Relaxed structures from a DFT study of interstitial H near the interface of Si3N4 on Si(001)

They can include metastable forms and reference structures, such as a clean host or a free molecule. Learned potentials proposed many of the starting structures, and made any amorphous part.

A periodic cell (H37N144Si326, charge -1), relaxed in HSE06:
507
Lattice="11.5491 11.5491 0 -11.5491 11.5491 0 0.5542 0.4135 28.1478" pbc="T T T"
Si -4.987 8.942 0.037
Si 6.554 8.942 0.031
N -4.681 15.083 0.038
N 6.872 15.082 0.04
N -0.134 5.01 0.106
N -4.994 10.629 0.127
N 6.548 10.629 0.12
N -0.134 16.556 0.111
H 0.099 5.982 0.257
H 0.099 17.529 0.261
N -7.505 15.501 0.465
N 4.048 15.493 0.472
N -7.392 11.771 0.578
N 4.156 11.766 0.576
Si -1.837 12.003 0.799
Si 9.709 12.002 0.803
Si -1.619 4.553 0.983
Si -1.827 8.471 0.964
Si -1.621 16.102 0.986
Si -1.837 20.02 0.968
Si 2.492 3.47 1.144
Si 2.493 15.014 1.148
Si -8.999 11.522 1.242
Si 2.549 11.52 1.24
Si -5.906 15.357 1.214
Si 5.649 15.354 1.219
Si 2.821 7.731 1.352
Si -5.904 11.412 1.414
Si 5.645 11.411 1.412
Si 2.823 19.279 1.351
Si -6.333 7.837 1.561
Si 5.214 7.838 1.56
Si -1.581 2.371 2.216
Si -1.584 13.919 2.217
Si 2.13 5.667 2.351
Si -1.771 6.394 2.373
Si 2.132 17.215 2.35
Si -1.773 17.943 2.375
Si -5.658 5.813 2.515
Si -1.914 10.208 2.48
Si 9.633 10.209 2.484
Si -5.658 17.363 2.513
Si -9.379 9.646 2.588
Si 2.167 9.647 2.589
Si -5.56 13.472 2.573
Si 5.994 13.468 2.575
Si -9.273 13.364 2.703
Si 2.272 13.36 2.706
Si -5.83 9.684 2.937
Si 5.721 9.684 2.936
Si 0.189 6.069 3.703
Si -3.518 13.726 3.717
Si 8.037 13.722 3.722
Si 0.19 17.617 3.702
Si 0.21 2.168 3.779
Si -3.669 6.064 3.773
Si 0.1 9.898 3.77
Si 0.204 13.712 3.784
Si -3.67 17.614 3.774
Si 0.103 21.446 3.768
Si 3.971 5.784 3.89
Si 3.972 17.333 3.891
Si -3.721 9.863 3.954
Si 7.828 9.864 3.958
Si -7.4 13.491 4.059
Si 4.15 13.493 4.056
Si -7.704 9.748 4.229
Si 3.846 9.751 4.227
Si -3.618 4.092 5.115
Si 0.185 4.125 5.109
Si 0.167 7.943 5.143
Si -3.621 15.642 5.114
Si 0.183 15.672 5.109
Si 0.173 19.49 5.142
Si 0.176 0.248 5.182
Si -3.695 7.901 5.242
Si 7.858 7.902 5.243
Si -3.664 11.841 5.216
Si 0.161 11.793 5.19
Si 7.899 11.838 5.224
Si 3.953 7.715 5.318
Si -7.5 15.49 5.303
Si 4.049 15.49 5.304
Si 3.954 19.262 5.322
Si -7.541 11.686 5.499
Si 4.008 11.691 5.494
Si -1.719 4.08 6.513
Si -1.721 15.628 6.512
Si 2.065 4.051 6.563
Si -5.616 7.858 6.603
Si -1.742 7.882 6.553
Si 2.023 7.867 6.611
Si 5.934 7.858 6.598
Si -1.753 11.761 6.584
Si 9.826 11.762 6.583
Si -5.528 15.598 6.56
Si 2.064 15.6 6.562
Si 6.023 15.6 6.56
Si -1.732 19.43 6.551
Si 2.025 19.416 6.617
Si -9.535 11.771 6.688
Si -5.535 11.753 6.687
Si 2.012 11.777 6.68
Si 6.017 11.76 6.679
Si -1.729 2.175 7.913
Si -1.736 5.97 7.933
Si -1.766 9.81 7.928
Si 9.833 9.811 7.925
Si -1.746 13.723 7.912
Si -1.736 17.518 7.931
Si 2.041 2.173 7.986
Si -5.579 5.95 7.961
Si 2.055 5.954 7.958
Si 5.969 5.951 7.957
Si -9.477 9.79 7.979
Si -5.579 9.776 7.98
Si 2.064 9.797 7.962
Si 5.978 9.784 7.963
Si -5.573 13.715 7.981
Si 2.036 13.725 7.985
Si 5.98 13.718 7.979
Si 2.054 17.501 7.962
Si 0.141 2.178 9.349
Si -3.659 5.974 9.312
Si 0.16 5.961 9.332
Si 4.01 5.982 9.282
Si -7.529 9.801 9.313
Si -3.669 9.769 9.347
Si 0.139 9.798 9.307
Si 4.019 9.804 9.287
Si 7.917 9.794 9.292
Si -7.541 13.727 9.296
Si -3.644 13.726 9.318
Si 0.129 13.729 9.341
Si 4.008 13.728 9.29
Si 7.917 13.731 9.31
Si -3.659 17.524 9.304
Si 0.16 17.507 9.336
Si 4.01 17.528 9.286
Si 0.173 21.324 9.356
Si 0.178 0.206 10.635
Si -7.533 11.762 10.606
Si -3.672 11.764 10.615
Si 0.154 11.757 10.613
Si 4.017 11.76 10.588
Si 7.902 11.767 10.59
Si -3.66 4.092 10.714
Si 0.18 4.087 10.742
Si 3.998 4.093 10.678
Si -3.678 7.843 10.744
Si 0.145 7.886 10.685
Si 4.016 7.885 10.678
Si 7.909 7.889 10.671
Si -3.682 15.641 10.715
Si 0.156 15.635 10.739
Si 3.999 15.642 10.68
Si 0.178 19.391 10.749
Si 4.015 19.417 10.701
Si -5.611 11.818 11.949
Si 2.093 11.789 11.94
Si 5.959 11.807 11.907
Si 2.072 7.899 12.037
Si 5.973 7.905 12.008
Si -1.757 11.691 11.965
Si 9.803 11.694 11.964
Si -9.438 11.798 11.979
Si -5.643 15.686 12.046
Si 5.92 15.661 12.038
Si -1.74 4.088 12.088
Si 2.119 4.13 12.1
Si -1.746 7.8 12.098
Si -5.633 7.856 12.102
Si -1.765 15.638 12.088
Si 2.104 15.656 12.086
Si -1.761 19.349 12.094
Si 2.12 19.406 12.122
Si -1.751 9.771 13.347
Si 9.79 9.771 13.341
Si -5.578 9.896 13.287
Si 2.075 9.893 13.303
Si 5.978 9.91 13.254
Si -1.753 13.625 13.268
Si 9.815 13.626 13.271
Si -5.685 13.729 13.348
Si 2.14 13.683 13.342
Si 5.889 13.704 13.307
Si 2.079 21.431 13.337
Si 2.159 2.153 13.383
Si 5.882 6.049 13.443
Si 2.15 6.057 13.496
Si -1.717 5.927 13.593
Si -1.777 17.479 13.592
Si 2.135 17.5 13.597
Si 5.886 17.482 13.56
Si 4.044 10.151 14.54
Si -3.703 13.575 14.539
Si 7.86 13.579 14.528
Si 0.184 2.031 14.606
Si -7.504 10.025 14.596
Si 0.174 13.585 14.586
Si -3.683 9.737 14.673
Si 0.166 9.79 14.698
Si 7.859 9.757 14.665
Si 0.15 21.322 14.701
Si 4.038 6.187 14.849
Si 4.023 13.807 14.775
Si -3.719 5.847 14.906
Si -7.528 13.747 14.86
Si -3.794 17.404 14.893
Si 0.268 5.928 14.963
Si 0.195 17.477 14.97
Si 4.023 17.488 15.111
Si 4.11 8.327 15.857
Si -3.704 11.712 15.921
Si 7.857 11.731 15.927
Si -7.439 8.212 15.975
Si 0.095 11.733 16.007
Si 11.637 11.711 16.008
Si 0.227 3.787 16.121
Si -3.764 7.858 16.139
Si 7.753 7.874 16.122
Si 4.012 11.91 16.108
Si -3.736 15.287 16.094
Si 0.153 15.348 16.094
Si 7.882 15.295 16.079
Si 0.302 7.981 16.225
Si -7.537 11.807 16.176
Si 0.274 19.52 16.236
Si 3.996 15.386 16.564
H 4.001 4.872 16.665
Si -7.564 14.952 16.926
H -1.927 9.804 17.124
H 9.607 9.797 17.141
Si -1.727 3.159 17.28
Si -1.792 8.313 17.296
Si -1.863 12.229 17.271
Si 9.698 12.232 17.291
Si -1.775 14.706 17.276
Si -1.826 19.851 17.293
Si 5.868 8.543 17.406
Si 2.376 8.68 17.353
Si -5.493 11.634 17.427
Si -9.594 11.724 17.423
Si 6.021 11.714 17.372
Si 1.995 11.796 17.381
Si 2.34 20.191 17.399
Si -5.639 8.477 17.456
Si 6.177 14.767 17.643
Si -5.342 14.605 17.733
Si 1.804 14.861 17.721
Si 1.78 3.152 17.829
N 6.053 10.137 18.143
N -5.442 10.06 18.187
N 2.121 10.249 18.23
N -9.461 10.191 18.275
N 1.497 1.514 18.534
N 2.784 7.422 18.506
N -5.14 12.971 18.535
N 6.284 13.103 18.457
N 1.625 13.193 18.468
N 2.758 18.945 18.549
H 6.377 6.68 18.731
N -5.905 7.317 18.723
N 5.635 7.369 18.676
H -5.209 6.578 18.755
N -1.74 3.984 18.879
H 0.054 7.185 18.861
H -4.7 10.018 18.893
H 6.788 10.087 18.856
N -1.741 15.516 18.885
N 1.335 16.061 18.944
H 0.029 18.706 18.89
N 1.341 4.441 18.977
N -4.881 15.807 18.966
N 6.657 15.876 18.95
N 4.032 5.068 19.441
Si 4.183 6.805 19.37
N -0.399 9.88 19.428
Si -1.602 11.145 19.385
Si 9.908 11.124 19.413
N 4.016 16.618 19.44
Si 4.167 18.351 19.405
N -0.432 21.411 19.446
Si 1.378 7.333 19.501
Si 1.348 18.842 19.543
Si -1.706 8.704 19.609
Si -1.738 20.233 19.606
Si -3.314 4.056 19.677
Si -3.31 15.577 19.698
Si -0.221 4.202 19.779
Si 1.267 10.144 19.762
Si -0.215 15.775 19.762
Si 1.229 21.656 19.806
Si 0.797 12.908 20.036
Si 0.707 1.287 20.108
N 8.728 10.032 20.102
N -2.774 10.064 20.121
N -0.861 12.408 20.215
Si 6.421 13.236 20.215
Si -6.171 15.803 20.19
Si 5.376 15.835 20.191
Si 2.482 4.877 20.255
N 10.607 12.335 20.34
Si -5.086 13.186 20.27
Si 2.472 16.414 20.27
H -1.483 13.186 20.4
N 1.661 8.726 20.519
H 9.996 13.111 20.568
N 7.823 14.171 20.627
N 1.617 20.237 20.557
N 0.455 2.861 20.677
N -3.7 14.144 20.664
N -6.423 14.204 20.706
N 5.109 14.243 20.707
N 0.52 14.461 20.665
N 1.756 6.326 20.781
N -9.978 11.48 20.846
N 1.614 11.528 20.787
N 1.743 17.848 20.827
H -7.54 10.213 20.903
H 4.011 10.229 20.881
N -2.229 7.753 20.987
N -2.247 19.29 20.993
N -3.144 5.044 21.091
H 6.125 8.648 21.066
H -5.4 8.65 21.054
N -3.15 16.579 21.102
N 4.167 7.148 21.159
N 4.15 18.699 21.18
N -0.587 5.041 21.282
N -0.596 16.595 21.272
Si 2.592 7.708 21.503
N 6.004 12.108 21.508
Si 2.571 19.241 21.536
H -5.023 5.78 21.593
Si -3.175 9.209 21.596
Si 8.353 9.196 21.596
N -5.535 12.086 21.555
H -5.015 17.285 21.601
Si -1.936 6.141 21.687
N -4.902 9.211 21.742
N 6.629 9.213 21.746
N -5.766 16.612 21.665
N 5.79 16.641 21.663
Si -1.947 17.683 21.691
N 3.088 4.356 21.806
N 3.104 15.906 21.819
N -7.547 10.382 21.909
N 4.002 10.394 21.887
Si -3.23 15.127 22.021
Si 8.3 15.139 22.004
Si -0.307 3.466 22.059
Si -0.287 15.023 22.05
Si 4.29 5.682 22.192
Si -8.894 11.449 22.243
Si 2.662 11.468 22.216
Si -6.66 13.314 22.17
Si 4.895 13.333 22.161
Si 4.291 17.234 22.208
Si -5.833 10.549 22.317
Si 5.712 10.57 22.293
N -1.775 2.766 22.396
N -8.376 13.102 22.367
N 3.181 13.114 22.367
N -1.746 14.317 22.405
H 0.051 8.724 22.463
H 0.054 20.267 22.468
Si 2.507 3.089 22.832
H -0.526 11.577 22.811
H 11.024 11.563 22.813
Si 2.516 14.643 22.842
N -0.236 7.945 23.042
N 2.416 8.068 23.093
N -0.235 19.496 23.055
N 2.416 19.614 23.122
N 0.825 3.03 23.224
N -2.564 9.535 23.229
N 8.978 9.533 23.225
N 0.835 14.586 23.225
N -2.26 6.413 23.42
N -2.259 17.958 23.424
N -3.538 15.344 23.728
N 7.995 15.356 23.717
Si -1.722 8.077 23.824
N -9.448 10.829 23.821
N 2.095 10.835 23.789
N -0.654 11.529 23.819
N 10.895 11.521 23.822
N -6.107 13.56 23.827
N 5.448 13.571 23.82
Si -1.726 19.626 23.826
N 4.227 5.932 23.902
Si 1.117 7.415 23.921
N -3.317 12.484 23.877
N 8.227 12.486 23.874
Si -2.427 13.95 23.923
Si 9.103 13.959 23.917
N 4.23 17.481 23.915
Si 1.111 18.965 23.944
N -5.48 10.798 24.024
N 6.061 10.813 24.005
N 1.373 5.776 24.094
N 1.373 17.326 24.108
H 4.43 7.919 24.243
Si -2.312 11.071 24.186
Si 9.233 11.071 24.183
Si 2.667 9.245 24.291
H 4.429 19.462 24.266
Si 2.668 20.788 24.322
N 3.087 3.51 24.371
Si 6.592 12.418 24.449
N 3.091 15.062 24.382
Si -3.151 5.323 24.484
H 0.615 5.264 24.534
Si -4.955 12.412 24.453
H 0.617 16.809 24.544
Si -3.145 16.864 24.489
Si 2.84 5.185 24.739
N -7.25 8.817 24.709
N 4.298 8.824 24.683
Si 0.442 2.738 24.847
Si 0.81 11.538 24.769
Si 0.45 14.289 24.848
Si 2.841 16.736 24.751
Si 0.803 23.084 24.78
N -4.501 6.289 24.898
N -4.501 17.828 24.895
Si 5.495 5.629 25.011
Si 5.5 17.179 25.022
N -1.266 2.516 25.078
N -1.255 14.057 25.09
Si -7.08 14.327 25.072
Si 4.475 14.33 25.074
N 1.406 8.433 25.304
Si -5.987 9.755 25.306
Si 5.559 9.762 25.285
N 1.402 19.978 25.33
N 1.297 1.479 25.542
N -1.445 8.397 25.548
N 1.308 13.028 25.535
N -1.451 19.945 25.551
N -6.317 15.68 25.787
N 5.239 15.679 25.794
N 0.404 4.079 25.908
N -2.736 10.826 25.861
N 8.807 10.826 25.857
N 0.41 15.627 25.912
N -2.425 4.889 26.017
N -2.419 16.435 26.022
N 0.356 10.711 26.141
Si 0.12 9.037 26.248
N -4.97 12.543 26.195
N 6.579 12.544 26.191
N 0.344 22.261 26.153
Si -1.236 3.725 26.256
N -4.563 8.829 26.292
N 6.983 8.828 26.282
N -7.619 13.264 26.319
N 3.936 13.264 26.318
Si -1.23 15.27 26.264
Si 0.111 20.587 26.26
Si 6.77 7.062 26.442
Si -2.723 9.216 26.356
Si 8.819 9.216 26.354
N 2.818 5.328 26.481
Si -4.776 7.063 26.451
N -6.79 10.562 26.542
N 4.758 10.562 26.529
N 2.823 16.878 26.492
N 5.192 6.511 26.555
N 5.198 18.056 26.568
Si -9.235 13.259 26.947
Si 2.319 13.258 26.944
H -7.515 10.03 27.002
H 4.033 10.027 26.983
Si -3.545 11.927 27.038
Si 8.003 11.927 27.034
Si -6.506 12.169 27.008
Si 5.045 12.165 27.006
Si 4.443 5.056 27.064
Si 4.448 16.602 27.074
Si 1.427 4.565 27.162
Si 1.43 16.113 27.168
H -1.295 3.248 27.639
H -1.284 14.799 27.649
Si -2.958 5.083 27.685
N -3.758 6.579 27.701
Si -2.96 16.633 27.686
N -3.763 18.128 27.695
Si 0.451 11.074 27.82
Si 0.447 22.623 27.829
N 2.075 3.178 27.941
N -2.515 12.868 27.904
N 9.033 12.864 27.905
N 2.078 14.724 27.942
N 0.053 9.251 28.016
N -9.514 11.882 28.005
N 2.037 11.881 28.001
N 0.047 20.8 28.026
H -3.164 7.312 28.076
H 2.997 8.332 28.07
N -2.705 8.991 28.064
N 8.837 8.992 28.062
H -3.791 14.529 28.131
H 7.761 14.528 28.132
H -3.173 18.863 28.072
H 2.999 19.879 28.069
